Relaxed structures from a DFT study of these cases:
- a 2-atom Mo cluster on monolayer WS2
- a single Mo adatom on monolayer WS2
- a 3-atom Mo cluster on monolayer WS2
- a 4-atom Mo cluster on monolayer WS2
- a 5-atom Mo cluster on monolayer WS2
- a 6-atom Mo cluster on monolayer WS2

They can include metastable forms and reference structures, such as a clean host or a free molecule. Learned potentials proposed many of the starting structures, and made any amorphous part.

A slab (Mo3S32W16, net moment 2 μB), relaxed in rev-vdW-DF2:
51
Lattice="12.6932 0 0 6.3466 10.9926 0 0 0 21.6218" pbc="T T F"
S 1.578 0.927 1.967
S 4.772 0.895 2.024
S 7.93 0.91 2.005
S 11.107 0.922 1.973
S 3.181 3.657 1.988
S 6.351 3.655 1.994
S 9.527 3.666 1.976
S 12.701 3.669 1.987
S 4.758 6.408 1.98
S 7.931 6.409 1.973
S 11.113 6.422 1.983
S 14.285 6.416 1.989
S 6.343 9.155 1.973
S 9.516 9.15 1.972
S 12.696 9.185 2.02
S 15.867 9.154 1.976
W 12.69 0 3.544
W 9.481 10.972 3.548
W 6.365 0.014 3.595
W 1.591 2.745 3.562
W 4.76 2.735 3.57
W 7.95 2.749 3.561
W 11.111 2.75 3.557
W 3.179 5.494 3.562
W 6.348 5.505 3.552
W 9.521 5.502 3.551
W 12.696 5.502 3.562
W 4.76 8.243 3.556
W 7.93 8.241 3.552
W 14.298 8.249 3.563
W 11.086 8.253 3.562
W 15.883 10.982 3.553
S 1.562 0.908 5.134
S 11.119 0.916 5.129
S 3.178 3.665 5.149
S 6.351 3.652 5.139
S 9.534 3.681 5.133
S 12.697 3.666 5.133
S 4.764 6.415 5.135
S 7.934 6.414 5.13
S 11.102 6.414 5.133
S 14.286 6.411 5.137
S 6.346 9.16 5.125
S 9.502 9.156 5.141
S 15.878 9.162 5.143
S 8.041 0.96 5.224
S 12.692 9.121 5.18
S 4.587 0.925 5.269
Mo 6.329 0.136 6.565
Mo 6.778 2.511 7.312
Mo 4.849 1.793 7.63

A slab (Mo3S32W16, net moment 2 μB), relaxed in PBEsol:
51
Lattice="12.5852 0 0 6.2926 10.8991 0 0 0 21.4378" pbc="T T F"
S 1.573 0.926 1.977
S 4.724 0.914 1.956
S 7.866 0.909 1.963
S 11.007 0.914 1.956
S 3.131 3.63 1.987
S 6.287 3.633 1.968
S 9.445 3.633 1.968
S 12.601 3.63 1.987
S 4.716 6.356 1.963
S 7.866 6.356 1.969
S 11.016 6.356 1.963
S 14.158 6.368 1.957
S 6.295 9.077 1.957
S 9.437 9.077 1.957
S 12.586 9.088 1.961
S 15.731 9.088 1.961
W 6.291 0.003 3.532
W 9.44 0.003 3.532
W 12.573 -0.001 3.522
W 4.717 2.711 3.538
W 7.866 2.724 3.53
W 11.015 2.711 3.538
W 6.288 5.449 3.534
W 9.444 5.449 3.534
W 12.599 5.467 3.529
W 15.717 5.466 3.53
W 7.866 8.177 3.532
W 11.014 8.176 3.526
W 14.158 8.181 3.531
W 17.303 8.176 3.526
W 9.451 10.898 3.523
W 1.573 2.72 3.551
S 4.713 0.902 5.108
S 7.866 0.909 5.098
S 11.018 0.902 5.108
S 6.298 3.631 5.098
S 9.434 3.631 5.098
S 3.193 3.654 5.149
S 12.538 3.654 5.149
S 4.717 6.366 5.097
S 7.866 6.358 5.097
S 11.015 6.366 5.097
S 14.158 6.371 5.109
S 6.288 9.082 5.096
S 9.444 9.082 5.096
S 12.585 9.086 5.096
S 15.732 9.086 5.096
S 1.573 0.799 5.162
Mo 1.573 2.632 6.603
Mo 1.568 0.508 7.765
Mo 1.567 2.181 8.946

A slab (Mo3S32W16, net moment 2 μB), relaxed in rev-vdW-DF2:
51
Lattice="12.6932 0 0 6.3466 10.9926 0 0 0 21.6218" pbc="T T F"
S 1.587 0.933 2.001
S 4.764 0.92 1.979
S 7.934 0.918 1.985
S 11.102 0.92 1.978
S 3.16 3.662 2.007
S 6.341 3.664 1.991
S 9.525 3.664 1.991
S 12.707 3.662 2.007
S 4.757 6.411 1.984
S 7.933 6.411 1.991
S 11.109 6.411 1.984
S 14.28 6.424 1.977
S 6.349 9.156 1.98
S 9.518 9.156 1.98
S 12.694 9.165 1.983
S 15.866 9.165 1.983
W 6.346 0.003 3.562
W 9.521 0.003 3.562
W 1.587 2.745 3.579
W 4.758 2.734 3.568
W 7.933 2.748 3.561
W 11.109 2.734 3.568
W 6.342 5.496 3.564
W 9.524 5.496 3.564
W 12.708 5.514 3.557
W 15.852 5.514 3.557
W 7.933 8.247 3.563
W 11.108 8.246 3.556
W 17.451 8.246 3.556
W 14.28 8.251 3.562
W 9.533 10.991 3.556
W 19.027 10.991 3.555
S 4.757 0.909 5.147
S 7.933 0.916 5.138
S 11.11 0.909 5.147
S 6.351 3.662 5.138
S 9.515 3.662 5.138
S 4.756 6.42 5.136
S 7.933 6.413 5.136
S 11.11 6.42 5.136
S 14.28 6.425 5.147
S 6.341 9.158 5.136
S 9.526 9.158 5.136
S 12.693 9.164 5.136
S 15.867 9.164 5.136
S 1.586 0.817 5.2
S 3.22 3.685 5.185
S 12.646 3.685 5.185
Mo 1.586 2.665 6.676
Mo 1.58 0.558 7.886
Mo 1.579 2.266 9.036

A slab (Mo4S32W16), relaxed in r2SCAN+rVV10:
52
Lattice="12.6804 0 0 6.3402 10.9816 0 0 0 21.6" pbc="T T F"
S 1.572 0.917 1.995
S 4.745 0.903 1.998
S 7.907 0.907 2.001
S 11.085 0.915 1.999
S 3.179 3.646 2.024
S 6.329 3.665 1.988
S 9.523 3.663 1.999
S 12.687 3.655 2.011
S 4.715 6.422 1.971
S 7.96 6.427 1.964
S 11.102 6.398 2.012
S 14.267 6.39 2.016
S 12.678 9.138 2.005
S 6.335 9.158 1.986
S 9.516 9.151 1.994
S 15.839 9.161 1.998
W 6.344 5.548 3.491
W 7.924 8.243 3.547
W 17.43 8.241 3.549
W 9.504 0.002 3.56
W 1.584 2.726 3.567
W 4.771 2.714 3.552
W 11.101 2.734 3.564
W 7.924 2.76 3.55
W 3.184 5.488 3.575
W 9.504 5.491 3.565
W 12.681 5.48 3.579
W 11.092 8.23 3.569
W 14.269 8.227 3.567
W 9.488 10.979 3.55
W 12.66 10.972 3.565
W 19.012 10.978 3.559
S 1.574 0.902 5.13
S 7.895 0.936 5.139
S 11.089 0.905 5.13
S 9.514 3.647 5.14
S 12.687 3.649 5.137
S 6.443 3.81 5.136
S 4.773 6.414 5.111
S 7.908 6.414 5.118
S 11.089 6.402 5.134
S 14.274 6.401 5.133
S 6.335 9.15 5.114
S 12.684 9.136 5.127
S 9.499 9.15 5.118
S 15.852 9.152 5.126
S 4.751 0.852 5.166
S 3.197 3.644 5.166
Mo 5.182 2.734 6.667
Mo 6.935 4.494 7.339
Mo 7.126 1.671 7.441
Mo 8.74 3.274 7.558

A slab (Mo4S32W16), relaxed in r2SCAN+rVV10:
52
Lattice="12.6804 0 0 6.3402 10.9816 0 0 0 21.6" pbc="T T F"
S 1.589 0.911 1.995
S 4.763 0.922 1.992
S 7.916 0.921 1.993
S 11.088 0.909 1.993
S 12.682 3.642 2.025
S 3.181 3.663 2.016
S 6.34 3.658 2.018
S 9.5 3.662 2.014
S 4.759 6.395 2.007
S 7.921 6.395 2.006
S 11.07 6.408 1.971
S 14.294 6.407 1.972
S 6.34 9.145 1.994
S 9.507 9.142 1.984
S 15.856 9.141 1.984
S 12.681 9.153 1.986
W 12.678 0.009 3.541
W 12.682 5.534 3.522
W 11.091 8.232 3.545
W 14.27 8.232 3.544
W 9.528 10.97 3.545
W 15.83 10.969 3.547
W 1.613 2.736 3.556
W 4.754 2.732 3.578
W 7.925 2.732 3.577
W 11.068 2.734 3.552
W 6.339 5.489 3.576
W 9.51 5.494 3.565
W 15.85 5.494 3.569
W 4.752 8.231 3.556
W 7.928 8.232 3.555
W 12.679 10.98 3.56
S 1.595 0.88 5.128
S 4.752 0.897 5.129
S 7.925 0.897 5.128
S 11.082 0.881 5.126
S 6.341 3.654 5.136
S 4.755 6.412 5.131
S 7.928 6.413 5.129
S 11.101 6.419 5.112
S 14.261 6.419 5.115
S 9.516 9.144 5.112
S 12.681 9.142 5.106
S 15.846 9.143 5.113
S 6.341 9.155 5.108
S 3.194 3.66 5.186
S 9.488 3.662 5.182
S 12.681 3.846 5.212
Mo 11.282 2.703 6.6
Mo 14.078 2.703 6.604
Mo 12.674 1.238 8.1
Mo 12.682 3.335 8.562

A slab (Mo4S32W16), relaxed in r2SCAN+rVV10:
52
Lattice="12.6804 0 0 6.3402 10.9816 0 0 0 21.6" pbc="T T F"
S 1.597 0.923 2.015
S 4.756 0.924 2.01
S 7.932 0.907 1.999
S 11.095 0.899 1.998
S 6.346 3.648 1.994
S 12.684 3.616 1.969
S 3.179 3.673 2.021
S 9.508 3.653 1.988
S 4.772 6.404 1.998
S 7.923 6.41 1.993
S 11.059 6.426 1.964
S 14.268 6.392 1.982
S 15.868 9.141 2
S 6.353 9.155 2.004
S 9.513 9.161 2.012
S 12.671 9.161 1.996
W 3.189 5.518 3.547
W 9.504 5.487 3.548
W 12.628 5.466 3.489
W 14.251 8.227 3.546
W 0.004 0.005 3.569
W 3.178 0.007 3.579
W 6.346 0.012 3.564
W 7.931 2.741 3.561
W 11.094 2.736 3.551
W 4.772 2.754 3.567
W 14.261 2.761 3.574
W 6.352 5.473 3.551
W 4.775 8.224 3.567
W 7.931 8.236 3.57
W 11.098 8.232 3.567
W 15.852 10.975 3.562
S 1.586 0.926 5.134
S 4.763 0.926 5.139
S 7.935 0.915 5.132
S 11.094 0.914 5.128
S 6.356 3.658 5.132
S 9.514 3.658 5.115
S 12.665 3.674 5.112
S 7.931 6.396 5.121
S 11.098 6.388 5.121
S 14.091 6.421 5.125
S 9.517 9.149 5.135
S 15.847 9.114 5.141
S 6.353 9.159 5.131
S 12.693 9.16 5.14
S 3.17 3.691 5.17
S 4.81 6.435 5.168
Mo 15.64 5.848 6.656
Mo 13.235 6.459 7.314
Mo 15.558 8.076 7.438
Mo 13.372 8.643 7.554

A slab (Mo4S32W16), relaxed in r2SCAN+rVV10:
52
Lattice="12.6804 0 0 6.3402 10.9816 0 0 0 21.6" pbc="T T F"
S 1.591 0.92 1.987
S 4.763 0.912 2.005
S 7.93 0.913 2.011
S 11.08 0.924 1.987
S 3.168 3.652 1.986
S 6.347 3.654 1.997
S 9.507 3.665 2.005
S 12.675 3.662 1.994
S 4.749 6.396 1.991
S 7.929 6.404 1.996
S 11.088 6.405 2.004
S 14.247 6.414 1.985
S 12.683 9.149 2.008
S 15.855 9.148 2.014
S 6.348 9.155 1.994
S 9.523 9.151 1.995
W 12.672 0.026 3.537
W 15.819 5.485 3.536
W 9.521 0.002 3.571
W 4.756 2.75 3.56
W 7.928 2.746 3.571
W 11.095 2.747 3.561
W 14.264 2.746 3.555
W 6.346 5.488 3.551
W 9.506 5.494 3.566
W 12.676 5.49 3.56
W 4.767 8.228 3.557
W 7.941 8.233 3.554
W 11.096 8.235 3.57
W 14.264 8.227 3.566
W 9.51 10.98 3.559
W 12.687 10.977 3.573
S 1.58 0.917 5.118
S 4.753 0.918 5.124
S 7.93 0.915 5.138
S 11.103 0.92 5.132
S 3.164 3.664 5.118
S 6.339 3.665 5.129
S 9.514 3.663 5.133
S 12.681 3.66 5.123
S 4.736 6.38 5.103
S 11.094 6.402 5.133
S 14.261 6.399 5.13
S 12.684 9.147 5.137
S 6.357 9.176 5.102
S 9.511 9.153 5.131
S 7.903 6.423 5.171
S 15.87 9.137 5.17
Mo 4.806 6.675 7.511
Mo 7.08 6.834 7.527
Mo 16.639 8.785 7.505
Mo 6.247 8.936 7.507

A slab (Mo4S32W16), relaxed in r2SCAN+rVV10:
52
Lattice="12.6804 0 0 6.3402 10.9816 0 0 0 21.6" pbc="T T F"
S 1.593 0.89 1.961
S 4.759 0.944 2.036
S 7.921 0.906 1.986
S 11.088 0.911 1.966
S 6.329 3.646 1.999
S 3.176 3.664 2.014
S 9.503 3.666 1.973
S 12.662 3.679 1.961
S 4.737 6.403 1.998
S 7.914 6.4 1.991
S 11.107 6.413 2.002
S 14.292 6.395 2.035
S 6.342 9.142 1.973
S 9.522 9.158 2.002
S 12.691 9.158 2.014
S 15.841 9.152 1.986
W 9.513 0.002 3.548
W 7.941 2.728 3.544
W 11.09 2.742 3.53
W 14.219 2.719 3.522
W 6.312 5.475 3.532
W 9.513 5.485 3.549
W 17.428 8.259 3.544
W 19.015 10.978 3.53
W 3.155 0.007 3.564
W 6.364 0.009 3.574
W 4.76 2.781 3.576
W 3.203 5.477 3.576
W 12.679 5.474 3.565
W 7.922 8.242 3.55
W 11.102 8.24 3.571
W 14.285 8.252 3.574
S 1.554 0.903 5.11
S 7.949 0.918 5.129
S 11.098 0.917 5.096
S 12.655 3.64 5.11
S 9.523 3.651 5.106
S 7.918 6.401 5.104
S 11.091 6.4 5.12
S 6.338 9.168 5.106
S 9.503 9.151 5.121
S 12.688 9.156 5.136
S 15.865 9.171 5.129
S 4.751 0.906 5.174
S 3.007 3.566 5.177
S 6.458 3.683 5.228
S 14.256 6.407 5.174
S 4.834 6.496 5.228
Mo 4.659 3.02 6.631
Mo 3.36 5.271 6.631
Mo 5.859 5.216 7.272
Mo 4.636 4.504 8.8

A slab (Mo4S32W16, net moment 2 μB), relaxed in r2SCAN+rVV10:
52
Lattice="12.6804 0 0 6.3402 10.9816 0 0 0 21.6" pbc="T T F"
S 1.581 0.921 1.983
S 4.741 0.934 1.975
S 7.937 0.913 2.033
S 11.09 0.899 2.002
S 3.184 3.665 2.003
S 6.348 3.657 2.02
S 9.511 3.661 1.984
S 12.689 3.659 1.982
S 4.76 6.413 2.008
S 7.916 6.409 1.982
S 11.1 6.403 1.976
S 14.279 6.414 1.998
S 12.686 9.13 1.969
S 6.34 9.152 1.993
S 9.505 9.15 1.977
S 15.852 9.173 2.031
W 3.165 0.001 3.541
W 11.091 2.729 3.526
W 9.502 5.511 3.541
W 12.683 5.495 3.545
W 11.093 8.233 3.537
W 12.639 10.952 3.529
W 9.528 0.016 3.583
W 1.592 2.744 3.552
W 4.759 2.737 3.571
W 7.942 2.762 3.558
W 3.176 5.494 3.568
W 6.351 5.5 3.568
W 4.775 8.245 3.569
W 7.927 8.237 3.553
W 14.251 8.243 3.564
W 6.351 10.974 3.559
S 1.598 0.915 5.116
S 4.735 0.897 5.116
S 3.169 3.659 5.125
S 9.546 3.692 5.12
S 12.679 3.662 5.099
S 4.762 6.41 5.13
S 7.937 6.416 5.125
S 11.096 6.411 5.103
S 14.26 6.404 5.12
S 12.655 9.14 5.118
S 6.357 9.155 5.131
S 9.514 9.152 5.104
S 7.748 0.824 5.243
S 11.171 0.947 5.215
S 6.34 3.685 5.175
S 15.864 9.121 5.176
Mo 9.445 0.173 6.604
Mo 8.131 2.608 6.669
Mo 10.355 2.325 7.665
Mo 8.751 1.359 8.724

A slab (Mo4S32W16), relaxed in PBEsol:
52
Lattice="12.5852 0 0 6.2926 10.8991 0 0 0 21.4378" pbc="T T F"
S 12.588 3.585 1.939
S 14.164 6.344 1.929
S 10.973 6.379 1.946
S 12.55 9.102 1.941
S 1.582 0.905 1.987
S 4.719 0.915 1.978
S 7.872 0.909 1.966
S 11.014 0.898 1.973
S 3.152 3.626 1.97
S 6.299 3.624 1.962
S 9.437 3.629 1.968
S 4.744 6.364 1.963
S 7.868 6.363 1.973
S 6.302 9.082 1.987
S 9.437 9.086 1.993
S 15.761 9.084 1.964
W 6.305 0.009 3.527
W 9.439 0.002 3.535
W 4.733 2.739 3.536
W 7.868 2.723 3.538
W 11.012 2.718 3.534
W 14.156 2.734 3.544
W 3.173 5.449 3.495
W 6.302 5.433 3.527
W 9.434 5.446 3.535
W 12.542 5.42 3.459
W 14.133 8.191 3.481
W 3.154 0.005 3.556
W 12.585 0.003 3.55
W 4.728 8.161 3.555
W 7.866 8.17 3.557
W 11.02 8.173 3.551
S 14.054 6.397 4.998
S 1.574 0.917 5.115
S 4.735 0.921 5.109
S 7.872 0.912 5.111
S 11.006 0.907 5.112
S 6.299 3.634 5.113
S 9.44 3.629 5.102
S 12.584 3.651 5.101
S 7.864 6.344 5.111
S 11.028 6.343 5.12
S 15.704 9.044 5.134
S 6.295 9.088 5.122
S 9.446 9.082 5.119
S 12.616 9.079 5.112
S 3.136 3.65 5.16
S 4.747 6.376 5.151
Mo 15.482 5.71 6.543
Mo 13.078 6.23 7.081
Mo 15.271 7.963 7.334
Mo 13.127 8.418 7.474

A slab (Mo4S32W16), relaxed in rev-vdW-DF2:
52
Lattice="12.6932 0 0 6.3466 10.9926 0 0 0 21.6218" pbc="T T F"
S 1.601 0.92 2.01
S 4.763 0.922 2.006
S 7.936 0.911 1.989
S 11.107 0.903 1.987
S 12.699 3.62 1.958
S 3.183 3.666 2.004
S 6.35 3.653 1.984
S 9.517 3.658 1.978
S 4.777 6.413 1.981
S 7.931 6.42 1.985
S 11.071 6.435 1.957
S 14.282 6.403 1.965
S 6.36 9.165 1.998
S 9.525 9.168 2.011
S 12.681 9.173 1.985
S 15.881 9.152 1.991
W 3.193 5.51 3.539
W 12.645 5.47 3.492
W 14.26 8.241 3.549
W 0.002 0.005 3.574
W 3.183 0.006 3.589
W 6.358 0.009 3.569
W 9.52 0.001 3.56
W 7.937 2.746 3.564
W 11.105 2.741 3.554
W 4.775 2.76 3.573
W 14.278 2.763 3.578
W 6.357 5.48 3.553
W 9.512 5.493 3.551
W 4.775 8.232 3.57
W 7.936 8.243 3.578
W 11.116 8.241 3.577
S 11.102 0.917 5.144
S 6.361 3.666 5.15
S 9.523 3.663 5.131
S 12.681 3.679 5.13
S 7.936 6.401 5.14
S 11.108 6.389 5.136
S 14.132 6.425 5.107
S 1.586 0.927 5.153
S 4.771 0.928 5.158
S 7.945 0.921 5.15
S 3.17 3.692 5.195
S 4.799 6.439 5.175
S 15.861 9.128 5.16
S 6.353 9.168 5.152
S 9.528 9.156 5.157
S 12.714 9.162 5.171
Mo 15.641 5.822 6.673
Mo 13.322 6.384 7.346
Mo 15.547 8.072 7.443
Mo 13.4 8.591 7.599

A slab (Mo4S32W16), relaxed in PBEsol:
52
Lattice="12.5852 0 0 6.2926 10.8991 0 0 0 21.4378" pbc="T T F"
S 1.579 0.876 1.925
S 10.999 0.901 1.933
S 9.427 3.639 1.943
S 12.56 3.654 1.925
S 6.292 9.069 1.943
S 4.725 0.945 2.009
S 7.859 0.9 1.958
S 3.15 3.635 1.978
S 6.28 3.62 1.958
S 14.193 6.344 2.009
S 4.702 6.353 1.958
S 7.859 6.354 1.958
S 11.027 6.367 1.974
S 9.454 9.091 1.974
S 12.597 9.09 1.986
S 15.721 9.081 1.958
W 3.13 0.013 3.539
W 9.441 0.001 3.524
W 7.874 2.709 3.519
W 11.003 2.719 3.501
W 14.099 2.69 3.485
W 4.729 2.773 3.547
W 3.193 5.434 3.547
W 6.263 5.433 3.501
W 9.443 5.444 3.523
W 12.588 5.429 3.539
W 7.862 8.181 3.523
W 11.022 8.18 3.548
W 17.295 8.189 3.52
W 18.869 10.894 3.501
W 6.316 0.012 3.551
W 14.18 8.188 3.551
S 1.537 0.898 5.086
S 7.888 0.915 5.111
S 11.014 0.909 5.074
S 2.973 3.533 5.125
S 9.45 3.622 5.082
S 12.558 3.607 5.086
S 7.855 6.352 5.077
S 11.01 6.35 5.099
S 6.288 9.098 5.082
S 9.431 9.085 5.099
S 12.595 9.088 5.118
S 15.748 9.099 5.111
S 4.715 0.909 5.158
S 6.42 3.674 5.22
S 4.818 6.447 5.22
S 14.157 6.354 5.158
Mo 4.629 3.006 6.575
Mo 3.344 5.231 6.574
Mo 5.829 5.184 7.256
Mo 4.575 4.456 8.751

A slab (Mo4S32W16), relaxed in rev-vdW-DF2:
52
Lattice="12.6932 0 0 6.3466 10.9926 0 0 0 21.6218" pbc="T T F"
S 1.591 0.885 1.95
S 12.669 3.683 1.949
S 4.765 0.946 2.026
S 7.929 0.911 1.983
S 11.095 0.909 1.96
S 3.171 3.663 1.996
S 6.339 3.654 1.98
S 9.506 3.667 1.968
S 4.747 6.411 1.98
S 7.925 6.407 1.979
S 11.122 6.421 1.994
S 14.308 6.402 2.025
S 6.342 9.148 1.968
S 9.536 9.17 1.994
S 12.707 9.169 2.006
S 15.86 9.159 1.983
W 11.098 2.743 3.534
W 14.223 2.715 3.518
W 6.315 5.478 3.535
W 19.031 10.988 3.536
W 3.159 0.012 3.569
W 6.37 0.012 3.58
W 9.522 0.001 3.557
W 7.94 2.735 3.556
W 4.771 2.791 3.568
W 3.216 5.484 3.568
W 9.525 5.491 3.552
W 12.696 5.478 3.569
W 7.931 8.251 3.55
W 11.117 8.25 3.576
W 14.302 8.258 3.58
W 17.445 8.257 3.556
S 1.553 0.905 5.127
S 11.108 0.918 5.117
S 12.666 3.64 5.126
S 9.532 3.657 5.124
S 7.928 6.41 5.113
S 11.104 6.406 5.136
S 6.347 9.173 5.124
S 9.512 9.161 5.136
S 4.758 0.915 5.191
S 7.955 0.921 5.152
S 3.015 3.573 5.156
S 14.278 6.411 5.191
S 12.703 9.166 5.155
S 15.882 9.177 5.152
S 6.455 3.707 5.261
S 4.851 6.485 5.261
Mo 4.652 3.033 6.659
Mo 3.366 5.261 6.659
Mo 5.824 5.196 7.442
Mo 4.49 4.425 8.861

A slab (Mo5S32W16, net moment 2 μB), relaxed in r2SCAN+rVV10:
53
Lattice="12.6804 0 0 6.3402 10.9816 0 0 0 21.6" pbc="T T F"
S 1.581 0.91 1.978
S 4.761 0.888 1.972
S 7.927 0.917 2.023
S 11.087 0.898 1.986
S 6.335 3.647 1.969
S 3.152 3.677 1.973
S 9.506 3.66 1.989
S 12.686 3.676 1.978
S 4.751 6.411 2.015
S 7.937 6.409 2.004
S 11.096 6.41 2.025
S 14.267 6.412 2.022
S 12.687 9.148 2.021
S 6.319 9.151 1.979
S 9.527 9.15 1.982
S 15.848 9.151 2.026
W 4.72 2.725 3.515
W 11.113 2.733 3.532
W 14.261 2.742 3.542
W 7.915 2.76 3.543
W 6.348 5.473 3.522
W 7.921 8.275 3.54
W 6.342 10.976 3.548
W 9.507 10.978 3.542
W 6.33 0 3.573
W 9.521 0.003 3.58
W 3.169 5.478 3.572
W 9.514 5.481 3.553
W 12.683 5.48 3.574
W 4.766 8.245 3.576
W 11.088 8.249 3.576
W 14.265 8.237 3.591
S 1.586 0.915 5.102
S 4.733 0.921 5.11
S 11.118 0.92 5.122
S 3.161 3.639 5.112
S 6.267 3.618 5.1
S 9.577 3.616 5.139
S 12.685 3.639 5.118
S 14.27 6.395 5.139
S 6.351 9.167 5.13
S 9.498 9.17 5.123
S 12.675 9.158 5.144
S 15.86 9.155 5.145
S 7.919 0.924 5.167
S 4.766 6.4 5.158
S 11.112 6.414 5.178
S 7.946 6.513 5.191
Mo 9.312 5.341 6.727
Mo 7.878 3.179 6.785
Mo 6.606 5.422 6.799
Mo 7.473 6.549 8.507
Mo 8.41 4.551 8.811

A slab (Mo5S32W16), relaxed in r2SCAN+rVV10:
53
Lattice="12.6804 0 0 6.3402 10.9816 0 0 0 21.6" pbc="T T F"
S 1.582 0.914 2.002
S 4.758 0.907 1.991
S 7.928 0.914 2.003
S 11.095 0.925 2.013
S 3.175 3.654 1.983
S 6.337 3.655 1.984
S 9.509 3.652 2
S 12.68 3.653 2
S 4.756 6.408 1.992
S 7.92 6.406 1.993
S 11.095 6.41 1.996
S 14.268 6.406 1.993
S 6.338 9.158 2.008
S 9.502 9.155 1.989
S 12.69 9.155 1.989
S 15.853 9.157 2.008
W 3.175 5.477 3.545
W 6.335 5.477 3.547
W 11.096 8.257 3.547
W 9.51 0.006 3.574
W 12.68 0.006 3.574
W 1.602 2.749 3.555
W 4.755 2.736 3.551
W 7.908 2.749 3.556
W 11.094 2.758 3.572
W 9.501 5.486 3.552
W 12.69 5.487 3.554
W 4.756 8.232 3.568
W 7.932 8.238 3.56
W 14.26 8.236 3.56
W 9.512 10.98 3.56
W 12.68 10.979 3.562
S 1.593 0.918 5.127
S 4.756 0.913 5.125
S 7.919 0.919 5.13
S 11.094 0.921 5.141
S 3.181 3.657 5.124
S 6.329 3.655 5.126
S 12.701 3.674 5.148
S 4.754 6.396 5.123
S 7.928 6.395 5.136
S 11.095 6.417 5.119
S 14.263 6.393 5.139
S 6.343 9.148 5.132
S 12.677 9.149 5.131
S 15.849 9.148 5.132
S 9.515 9.151 5.129
S 9.487 3.677 5.152
Mo 13.732 6.21 7.536
Mo 8.465 6.251 7.531
Mo 11.101 6.289 7.538
Mo 9.528 4.482 7.6
Mo 12.631 4.46 7.587

A slab (Mo5S32W16), relaxed in r2SCAN+rVV10:
53
Lattice="12.6804 0 0 6.3402 10.9816 0 0 0 21.6" pbc="T T F"
S 1.585 0.916 1.986
S 4.751 0.916 1.988
S 7.928 0.908 1.987
S 11.095 0.918 1.998
S 3.168 3.66 1.992
S 6.332 3.657 1.979
S 9.503 3.657 1.995
S 12.674 3.659 2.003
S 4.751 6.407 1.996
S 7.928 6.391 2.001
S 11.083 6.397 2.017
S 14.267 6.409 1.993
S 12.687 9.144 1.988
S 15.851 9.147 2.003
S 6.339 9.151 1.986
S 9.517 9.155 1.998
W 6.34 0.001 3.549
W 7.903 2.742 3.547
W 7.926 8.234 3.539
W 0.008 0 3.555
W 3.165 0.013 3.555
W 9.51 0 3.561
W 1.593 2.738 3.551
W 4.756 2.744 3.556
W 11.088 2.751 3.557
W 3.167 5.487 3.559
W 6.33 5.47 3.557
W 9.502 5.471 3.55
W 12.691 5.502 3.563
W 4.762 8.235 3.562
W 11.106 8.242 3.558
W 14.266 8.23 3.566
S 1.585 0.919 5.126
S 4.755 0.915 5.116
S 7.918 0.912 5.116
S 11.101 0.914 5.12
S 9.484 3.613 5.144
S 3.171 3.654 5.12
S 6.335 3.651 5.129
S 12.684 3.67 5.141
S 4.751 6.399 5.124
S 14.272 6.403 5.141
S 6.352 9.144 5.12
S 9.496 9.149 5.133
S 12.685 9.172 5.123
S 15.854 9.15 5.123
S 7.845 6.429 5.172
S 11.236 6.505 5.254
Mo 9.62 5.503 6.567
Mo 11.627 3.993 7.397
Mo 9.726 8.037 7.361
Mo 7.891 7.12 7.641
Mo 11.92 6.016 7.669

A slab (Mo5S32W16, net moment 2 μB), relaxed in r2SCAN+rVV10:
53
Lattice="12.6804 0 0 6.3402 10.9816 0 0 0 21.6" pbc="T T F"
S 1.587 0.922 1.985
S 4.759 0.911 1.993
S 7.936 0.91 2.008
S 11.08 0.933 2
S 3.172 3.659 1.998
S 6.344 3.658 1.991
S 9.512 3.67 1.992
S 12.684 3.665 1.994
S 4.748 6.4 1.985
S 7.926 6.409 1.992
S 11.094 6.408 1.999
S 14.265 6.403 1.997
S 12.677 9.146 1.995
S 6.328 9.155 2.002
S 9.509 9.151 1.994
S 15.831 9.157 2.001
W 12.67 0.022 3.542
W 17.409 8.23 3.548
W 15.87 10.971 3.536
W 3.168 -0.001 3.553
W 1.585 2.745 3.559
W 4.76 2.742 3.557
W 7.94 2.763 3.553
W 11.096 2.766 3.564
W 3.171 5.49 3.56
W 6.34 5.492 3.552
W 9.509 5.495 3.563
W 12.68 5.492 3.56
W 7.93 8.234 3.555
W 11.094 8.236 3.563
W 14.254 8.228 3.569
W 12.675 10.961 3.554
S 1.583 0.912 5.117
S 4.754 0.911 5.117
S 7.907 0.929 5.125
S 3.174 3.657 5.119
S 6.344 3.664 5.116
S 9.511 3.67 5.133
S 12.686 3.669 5.128
S 4.76 6.403 5.117
S 7.92 6.41 5.121
S 11.093 6.408 5.125
S 14.261 6.396 5.129
S 12.675 9.147 5.135
S 6.312 9.167 5.118
S 9.505 9.153 5.122
S 11.204 0.988 5.221
S 15.845 9.007 5.239
Mo 15.905 10.933 6.594
Mo 5.595 9.55 7.465
Mo 11.676 0.792 7.8
Mo 16.178 8.706 7.866
Mo 16.205 10.738 8.964

A slab (Mo5S32W16), relaxed in r2SCAN+rVV10:
53
Lattice="12.6804 0 0 6.3402 10.9816 0 0 0 21.6" pbc="T T F"
S 1.578 0.894 1.994
S 4.76 0.897 2.003
S 7.927 0.91 2.005
S 11.079 0.908 1.989
S 3.172 3.651 1.961
S 6.376 3.672 1.984
S 9.509 3.664 2.005
S 12.643 3.671 1.983
S 4.786 6.42 1.976
S 7.938 6.417 2.01
S 11.086 6.418 2.011
S 14.236 6.418 1.982
S 6.341 9.141 1.998
S 15.848 9.148 2.004
S 9.51 9.156 2.02
S 12.681 9.151 2.013
W 14.228 2.747 3.498
W 4.793 2.753 3.514
W 15.855 5.51 3.493
W 18.995 10.977 3.548
W 3.167 0.011 3.579
W 7.935 2.74 3.568
W 11.088 2.723 3.56
W 6.353 5.492 3.561
W 9.514 5.494 3.575
W 12.665 5.49 3.564
W 7.922 8.245 3.577
W 11.097 8.241 3.581
W 14.269 8.235 3.571
W 17.435 8.238 3.562
W 12.694 10.98 3.574
W 15.851 10.978 3.571
S 3.173 3.666 5.031
S 4.762 0.922 5.149
S 7.933 0.913 5.137
S 11.097 0.907 5.134
S 9.518 3.652 5.132
S 4.752 6.39 5.128
S 7.928 6.411 5.133
S 11.094 6.407 5.14
S 14.277 6.382 5.132
S 15.853 9.146 5.132
S 6.33 9.159 5.131
S 9.509 9.161 5.144
S 12.69 9.15 5.141
S 1.562 0.917 5.17
S 6.368 3.67 5.157
S 12.659 3.653 5.169
Mo 1.794 2.788 6.616
Mo 4.474 2.882 6.792
Mo 3.221 5.068 6.931
Mo 3.098 1.875 8.463
Mo 2.997 4.073 8.934
